Relaxed structures from a DFT study of one Ag atom on free-standing monolayer 1T-SnS2 with one S vacancy in the upper face

They can include metastable forms and reference structures, such as a clean host or a free molecule. Learned potentials proposed many of the starting structures, and made any amorphous part.

A slab (S31Sn16), relaxed in r2SCAN+rVV10:
47
Lattice="14.6204 0 0 -7.3102 12.6617 0 0 0 17" pbc="T T F"
S 0 2.139 6.969
S -5.458 11.592 6.968
S 5.459 11.593 6.968
S 3.634 2.098 7.1
S 7.31 2.11 7.113
S 10.986 2.099 7.1
S -1.833 5.273 7.094
S 1.833 5.272 7.094
S 5.482 5.276 7.114
S 9.138 5.276 7.113
S -3.661 8.438 7.094
S 0 8.441 7.094
S 3.661 8.438 7.094
S 7.31 8.463 7.099
S -1.828 11.613 7.094
S 1.828 11.613 7.093
Sn 1.772 1.023 8.479
Sn 12.848 1.024 8.479
Sn 0 4.207 8.536
Sn -3.667 10.558 8.536
Sn 3.667 10.559 8.535
Sn 7.311 10.613 8.476
Sn 5.47 1.052 8.566
Sn 9.15 1.052 8.566
Sn 3.646 4.211 8.567
Sn 7.31 4.221 8.574
Sn 10.974 4.212 8.566
Sn -1.826 7.387 8.559
Sn 1.826 7.387 8.559
Sn 5.486 7.398 8.566
Sn 9.134 7.398 8.567
Sn 0 10.549 8.558
S 3.599 -0.001 10.007
S 11.022 0 10.006
S -1.799 3.117 10.007
S 1.798 3.116 10.007
S 5.472 3.159 10.032
S 9.148 3.159 10.032
S -3.65 6.334 10.026
S 0 6.318 10.013
S 3.65 6.334 10.026
S 7.31 6.344 10.032
S -5.511 9.546 10.006
S -1.838 9.503 10.013
S 1.839 9.503 10.012
S 5.512 9.547 10.006
S 0 12.656 10.025

A slab (S31Sn16), relaxed in r2SCAN+rVV10:
47
Lattice="14.6204 0 0 -7.3102 12.6617 0 0 0 17" pbc="T T F"
S 3.814 2.195 6.85
S 7.319 8.267 6.85
S -5.569 11.66 6.896
S 0.037 2.195 6.978
S 1.828 5.288 7.029
S 5.513 5.262 7.008
S -3.663 8.441 6.967
S 3.648 8.44 7.029
S -0.028 8.461 7.007
S 5.431 11.539 6.978
S -1.828 11.619 6.967
S 7.424 2.099 7.06
S 9.208 5.189 7.06
S -1.849 5.273 7.062
S 1.823 11.632 7.062
S 11.18 1.99 7.338
Sn 1.958 1.22 8.123
Sn 7.236 10.361 8.123
Sn 5.527 1.063 8.431
Sn 9.156 7.349 8.431
Sn -3.683 10.571 8.378
Sn -0.01 4.224 8.51
Sn 7.348 4.202 8.509
Sn 3.675 4.261 8.461
Sn -1.829 7.395 8.479
Sn 1.816 7.396 8.477
Sn 5.461 7.354 8.462
Sn -0.005 10.554 8.479
Sn 3.651 10.564 8.51
Sn 9.198 1.033 8.617
Sn 11.018 4.185 8.617
Sn 12.969 0.957 8.982
S 3.498 0.054 9.775
S 9.016 9.611 9.776
S 1.867 3.093 9.878
S 5.469 3.156 9.917
S 0.013 6.36 9.947
S 7.315 6.353 9.917
S -1.889 9.536 9.906
S 1.812 9.477 9.947
S 5.568 9.503 9.878
S 9.127 3.175 10.048
S 3.673 6.324 9.957
S -3.682 6.411 9.965
S -0.08 12.65 9.964
S -1.777 3.387 10.15
S 3.492 12.512 10.15

A slab (S31Sn16), relaxed in r2SCAN+rVV10:
47
Lattice="14.6204 0 0 -7.3102 12.6617 0 0 0 17" pbc="T T F"
S 10.795 2.194 6.926
S -0.014 2.053 7.023
S -5.337 11.508 6.951
S 5.512 11.626 7.022
S 7.237 2.11 7.105
S -1.82 5.236 7.087
S 1.834 5.244 7.112
S 5.456 5.277 7.148
S 9.089 5.318 7.106
S -3.631 8.389 7.106
S 0.031 8.409 7.1
S 3.673 8.43 7.112
S -1.783 11.59 7.106
S 1.854 11.598 7.087
S 3.56 2.042 7.185
S 7.31 8.536 7.185
Sn 12.604 1.15 8.202
Sn 9.075 1.049 8.522
Sn 0.011 4.169 8.55
Sn 10.927 4.256 8.522
Sn -3.622 10.518 8.535
Sn 3.693 10.546 8.55
Sn 1.736 0.865 8.614
Sn 5.439 1.026 8.593
Sn 3.626 4.173 8.609
Sn 7.276 4.226 8.579
Sn -1.807 7.358 8.562
Sn 1.839 7.365 8.577
Sn 5.497 7.414 8.609
Sn 9.129 7.417 8.593
Sn 0.023 10.526 8.562
Sn 7.417 10.705 8.614
S 11.056 0.061 9.911
S 12.773 3.035 9.911
S 1.771 3.097 10.046
S 9.141 3.15 9.99
S -0.001 6.282 10.022
S 10.974 6.3 10.029
S -1.799 9.465 10.017
S 1.857 9.5 10.022
S 5.501 9.558 10.046
S 0.019 12.648 10.029
S 5.472 3.14 10.06
S 3.647 6.321 10.052
S 7.314 6.331 10.06
S -5.417 9.494 10.074
S -3.632 12.585 10.074

A slab (S31Sn16), relaxed in r2SCAN+rVV10:
47
Lattice="14.6204 0 0 -7.3102 12.6617 0 0 0 17" pbc="T T F"
S 10.813 2.185 6.85
S -0.003 1.989 6.897
S 3.802 2.185 6.851
S 7.307 2.124 7.008
S -1.837 5.249 6.969
S 1.832 5.249 6.969
S -0.003 8.387 7.009
S -5.397 11.576 6.977
S -1.823 11.58 7.03
S 1.816 11.58 7.03
S 5.392 11.576 6.977
S 5.523 5.36 7.061
S 9.091 5.36 7.061
S -3.674 8.404 7.063
S 3.668 8.404 7.063
S 7.307 8.668 7.337
Sn 2.029 1.065 8.123
Sn 12.585 1.065 8.123
Sn -0.003 4.165 8.38
Sn 3.678 4.235 8.432
Sn 10.936 4.236 8.431
Sn 5.521 1.032 8.462
Sn 9.093 1.032 8.46
Sn 7.307 4.243 8.51
Sn -1.826 7.36 8.481
Sn 1.821 7.36 8.482
Sn -3.664 10.521 8.511
Sn -0.003 10.516 8.48
Sn 3.658 10.521 8.51
Sn 5.487 7.431 8.618
Sn 9.127 7.431 8.618
Sn 7.307 10.737 8.979
S 1.79 2.981 9.777
S 12.824 2.981 9.776
S 3.606 0.05 9.878
S 11.008 0.05 9.878
S 5.462 3.139 9.918
S 9.153 3.138 9.917
S -0.003 6.237 9.908
S -1.803 9.473 9.949
S 1.797 9.473 9.948
S 7.308 0 9.957
S -3.605 6.248 9.966
S 3.6 6.248 9.966
S 7.307 6.298 10.049
S -5.273 9.412 10.15
S 5.267 9.412 10.15

A slab (S31Sn16), relaxed in r2SCAN+rVV10:
47
Lattice="14.6204 0 0 -7.3102 12.6617 0 0 0 17" pbc="T T F"
S 10.791 2.195 6.848
S 7.285 8.266 6.847
S 5.553 11.66 6.895
S -0.05 2.193 6.978
S -1.844 5.288 7.028
S 9.092 5.261 7.005
S -3.664 8.441 7.029
S 3.647 8.441 6.965
S 0.012 8.461 7.005
S -5.448 11.542 6.981
S 1.812 11.618 6.965
S 7.179 2.098 7.058
S 5.396 5.188 7.057
S 1.833 5.272 7.06
S -1.84 11.632 7.062
S 3.422 1.987 7.34
Sn 12.647 1.22 8.121
Sn 7.369 10.36 8.121
Sn 9.077 1.063 8.428
Sn 5.448 7.348 8.428
Sn 3.668 10.571 8.376
Sn -0.006 4.223 8.508
Sn 7.256 4.202 8.507
Sn 10.93 4.26 8.459
Sn -1.832 7.396 8.476
Sn 1.813 7.395 8.476
Sn 9.145 7.353 8.459
Sn -3.667 10.564 8.511
Sn -0.011 10.553 8.478
Sn 5.406 1.032 8.618
Sn 3.586 4.185 8.615
Sn 1.634 0.957 8.989
S 11.106 0.054 9.773
S 5.589 9.611 9.774
S 12.737 3.092 9.876
S 9.135 3.155 9.915
S -0.029 6.359 9.945
S 7.29 6.352 9.915
S -1.828 9.475 9.946
S 1.874 9.535 9.904
S 9.036 9.501 9.877
S 5.478 3.175 10.047
S 10.931 6.323 9.955
S 3.666 6.411 9.963
S 0.065 12.649 9.963
S 1.761 3.389 10.15
S -3.507 12.512 10.153

A slab (AgS31Sn16, net moment 1 μB), relaxed in r2SCAN+rVV10:
48
Lattice="14.6204 0 0 -7.3102 12.6617 0 0 0 17" pbc="T T F"
S 3.786 2.191 6.832
S -0.017 2.137 6.886
S -5.471 11.585 6.883
S 7.359 2.118 7.01
S -1.843 5.278 6.992
S 1.818 5.275 6.991
S 5.509 5.32 7.011
S 9.131 5.276 7.019
S -3.665 8.433 6.991
S -0.016 8.437 6.999
S -1.836 11.606 6.99
S 5.417 11.574 7.038
S 10.991 2.083 7.073
S 3.656 8.449 7.053
S 7.296 8.483 7.071
S 1.83 11.611 7.053
Sn 1.94 1.125 8.055
Sn 5.514 1.059 8.422
Sn -0.018 4.211 8.431
Sn 3.67 4.253 8.424
Sn -3.676 10.548 8.429
Sn 9.139 1.048 8.524
Sn 12.794 1.028 8.542
Sn 7.318 4.23 8.48
Sn 10.964 4.221 8.489
Sn -1.832 7.388 8.458
Sn 1.813 7.39 8.479
Sn 5.473 7.398 8.524
Sn 9.134 7.392 8.487
Sn -0.007 10.544 8.478
Sn 3.641 10.548 8.54
Sn 7.284 10.573 8.536
S 3.515 0.052 9.807
S 1.799 3.025 9.808
S 7.26 0.013 9.95
S 5.453 3.153 9.895
S -0.005 6.311 9.917
S 10.962 6.334 9.934
S -1.851 9.509 9.916
S -1.802 3.249 9.974
S 9.124 3.172 9.961
S 3.638 6.288 9.95
S 7.305 6.323 9.96
S -5.404 9.486 9.972
S 1.804 9.487 9.966
S 5.43 9.459 10.025
S 3.589 12.64 10.027
Ag 0.28 0.162 10.168

A slab (AgS31Sn16, net moment 1 μB), relaxed in r2SCAN+rVV10:
48
Lattice="14.6204 0 0 -7.3102 12.6617 0 0 0 17" pbc="T T F"
Ag 13.259 0.849 6.576
S 5.381 11.22 6.912
S 0.305 2.492 6.965
S 7.33 8.175 7.083
S -5.53 11.582 7.091
S 3.732 2.134 7.285
S 5.481 5.216 7.309
S 1.853 5.356 7.322
S -3.661 8.438 7.265
S 3.612 8.41 7.281
S -0.016 8.473 7.304
S -1.823 11.627 7.279
S 1.803 11.657 7.337
S 7.362 2.103 7.383
S 9.177 5.177 7.357
S -1.88 5.284 7.361
S 11.104 2.031 7.628
Sn 7.282 10.328 8.242
Sn 1.799 1.147 8.588
Sn 0.006 4.277 8.749
Sn 5.454 7.343 8.708
Sn 9.15 7.348 8.72
Sn 3.629 10.543 8.7
Sn -3.692 10.58 8.682
Sn 5.463 1.054 8.797
Sn 3.645 4.239 8.789
Sn 7.305 4.203 8.83
Sn -1.837 7.42 8.777
Sn 1.815 7.405 8.79
Sn -0.031 10.553 8.773
Sn 9.125 1.045 8.908
Sn 10.974 4.236 8.912
Sn 12.886 1.023 9.439
S 5.594 9.596 10.028
S 8.988 9.591 10.024
S 1.809 3.231 10.222
S -0.012 6.364 10.243
S 3.69 6.364 10.249
S 7.299 6.371 10.207
S -1.891 9.53 10.212
S 1.83 9.507 10.222
S -3.71 12.625 10.179
S 5.456 3.171 10.272
S 9.121 3.179 10.348
S -3.698 6.404 10.275
S -0.059 12.644 10.28
S -1.784 3.374 10.424
S 3.52 12.498 10.398

A slab (AgS31Sn16, net moment 1 μB), relaxed in r2SCAN+rVV10:
48
Lattice="14.6204 0 0 -7.3102 12.6617 0 0 0 17" pbc="T T F"
Ag 1.848 3.241 6.233
S 7.301 8.225 7.5
S 0.001 2.288 7.572
S -3.663 8.461 7.646
S -5.52 11.593 7.566
S 5.468 11.554 7.613
S 5.443 5.2 7.735
S 9.169 5.192 7.716
S -1.843 5.304 7.72
S 1.85 5.312 7.738
S -0.001 8.488 7.679
S 3.649 8.451 7.69
S -1.823 11.634 7.676
S 1.832 11.637 7.719
S 3.597 2.111 7.771
S 7.334 2.1 7.76
S 11.092 2.044 7.893
Sn 7.287 10.336 8.736
Sn 5.458 7.346 9.131
Sn 9.156 7.347 9.1
Sn -1.835 7.42 9.141
Sn -3.682 10.58 9.091
Sn 3.678 10.576 9.144
Sn 5.495 1.03 9.217
Sn 9.182 1.05 9.249
Sn 1.683 1.062 9.207
Sn 7.322 4.195 9.203
Sn 10.993 4.21 9.24
Sn -0.033 4.261 9.204
Sn 1.822 7.462 9.19
Sn -0.004 10.568 9.154
Sn 3.645 4.226 9.283
Sn 12.913 1.003 9.467
S 5.593 9.539 10.504
S 9.013 9.581 10.458
S 7.309 6.347 10.592
S -3.687 6.391 10.624
S 0.003 6.383 10.619
S -1.867 9.525 10.589
S 1.841 9.531 10.632
S -3.663 12.612 10.622
S 5.478 3.153 10.68
S 9.136 3.176 10.699
S 1.793 3.252 10.699
S 3.674 6.371 10.66
S 3.592 12.558 10.748
S -0.006 12.65 10.662
S -1.811 3.358 10.767

A slab (AgS31Sn16, net moment 1 μB), relaxed in r2SCAN+rVV10:
48
Lattice="14.6204 0 0 -7.3102 12.6617 0 0 0 17" pbc="T T F"
Ag -3.576 12.637 6.165
S 3.795 2.177 7.57
S -5.471 11.685 7.574
S 0.046 2.167 7.653
S -1.851 5.272 7.743
S 1.819 5.28 7.744
S -3.673 8.449 7.704
S -0.028 8.445 7.733
S 7.292 8.415 7.732
S 5.327 11.524 7.672
S -1.844 11.613 7.708
S 7.383 2.105 7.783
S 9.165 5.237 7.782
S 5.51 5.302 7.758
S 3.632 8.427 7.781
S 1.798 11.613 7.79
S 11.112 2.013 7.964
Sn 1.932 1.202 8.887
Sn 7.179 10.536 9.118
Sn 5.53 1.071 9.205
Sn -0.029 4.21 9.195
Sn 7.34 4.226 9.237
Sn 3.668 4.311 9.214
Sn -1.84 7.382 9.183
Sn 1.805 7.385 9.212
Sn 5.47 7.397 9.238
Sn 9.131 7.386 9.201
Sn -3.703 10.54 9.169
Sn 3.631 10.556 9.241
Sn 9.187 1.038 9.307
Sn 11.004 4.183 9.295
Sn 0.031 10.519 9.252
Sn 12.937 0.91 9.528
S 3.503 0.055 10.529
S 1.842 3.086 10.589
S 5.456 3.16 10.65
S -5.484 9.537 10.633
S -1.878 9.525 10.637
S 9.118 3.167 10.744
S -0.006 6.336 10.655
S 3.655 6.33 10.712
S 7.304 6.341 10.687
S -3.669 6.375 10.67
S 1.815 9.464 10.706
S 5.454 9.48 10.717
S -0.07 12.658 10.699
S -1.773 3.321 10.798
S 3.506 12.547 10.835

A slab (AgS31Sn16, net moment 1 μB), relaxed in r2SCAN+rVV10:
48
Lattice="14.6204 0 0 -7.3102 12.6617 0 0 0 17" pbc="T T F"
Ag 13.28 0.781 6.563
S 0.324 2.424 6.933
S 5.38 11.178 6.932
S 3.884 2.188 7.128
S 7.363 8.211 7.125
S -5.545 11.647 7.081
S 1.875 5.334 7.311
S 5.533 5.252 7.295
S -3.641 8.412 7.252
S 0.006 8.444 7.312
S 3.633 8.381 7.311
S -1.789 11.618 7.253
S 7.437 2.096 7.358
S 9.219 5.181 7.357
S -1.853 5.264 7.354
S 1.83 11.643 7.354
S 11.16 2.004 7.646
Sn 1.987 1.191 8.334
Sn 7.278 10.353 8.33
Sn 5.539 1.051 8.727
Sn 3.702 4.248 8.743
Sn 0.027 4.252 8.742
Sn 5.487 7.34 8.742
Sn 9.175 7.347 8.726
Sn 3.647 10.521 8.742
Sn -3.666 10.564 8.661
Sn 7.353 4.202 8.82
Sn -1.811 7.404 8.776
Sn 1.84 7.385 8.802
Sn -0.002 10.538 8.776
Sn 9.165 1.029 8.921
Sn 11.007 4.219 8.921
Sn 12.902 0.998 9.466
S 9.039 9.577 10.05
S 3.543 0.052 10.053
S 1.847 3.05 10.102
S 5.6 9.548 10.099
S 5.478 3.137 10.224
S 0.026 6.34 10.248
S 7.338 6.359 10.223
S -1.869 9.526 10.209
S 1.838 9.478 10.247
S 3.7 6.311 10.258
S -3.66 6.399 10.273
S -0.056 12.64 10.273
S 9.154 3.162 10.357
S -1.74 3.357 10.437
S 3.538 12.498 10.437

A slab (S31Sn16), relaxed in r2SCAN+rVV10:
47
Lattice="14.6204 0 0 -7.3102 12.6617 0 0 0 17" pbc="T T F"
S 3.825 2.199 6.928
S 5.337 11.516 6.947
S 0.015 2.059 7.025
S -5.51 11.633 7.022
S 7.384 2.116 7.107
S -1.833 5.25 7.115
S 1.819 5.241 7.087
S 5.533 5.322 7.106
S -3.672 8.435 7.114
S -0.032 8.414 7.1
S 3.631 8.394 7.103
S -1.855 11.604 7.088
S 1.782 11.596 7.105
S 11.063 2.048 7.187
S 9.166 5.282 7.15
S 7.313 8.539 7.183
Sn 2.016 1.156 8.204
Sn 5.545 1.055 8.524
Sn 3.694 4.262 8.523
Sn 3.623 10.524 8.531
Sn 12.889 0.868 8.617
Sn 9.182 1.032 8.592
Sn -0.011 4.176 8.553
Sn 7.345 4.232 8.581
Sn 10.996 4.178 8.613
Sn -1.839 7.371 8.579
Sn 1.807 7.364 8.56
Sn 5.492 7.422 8.59
Sn 9.124 7.419 8.611
Sn -0.022 10.532 8.562
Sn -3.693 10.551 8.551
Sn 7.204 10.71 8.61
S 3.563 0.067 9.913
S 1.85 3.044 9.912
S -1.77 3.1 10.048
S 5.48 3.155 9.991
S 0.002 6.29 10.024
S 3.647 6.308 10.027
S -1.857 9.506 10.024
S 1.8 9.471 10.014
S -5.503 9.564 10.046
S -0.017 12.653 10.029
S 9.149 3.145 10.061
S -3.647 6.327 10.054
S 7.306 6.338 10.06
S 5.417 9.499 10.07
S 3.634 12.59 10.072
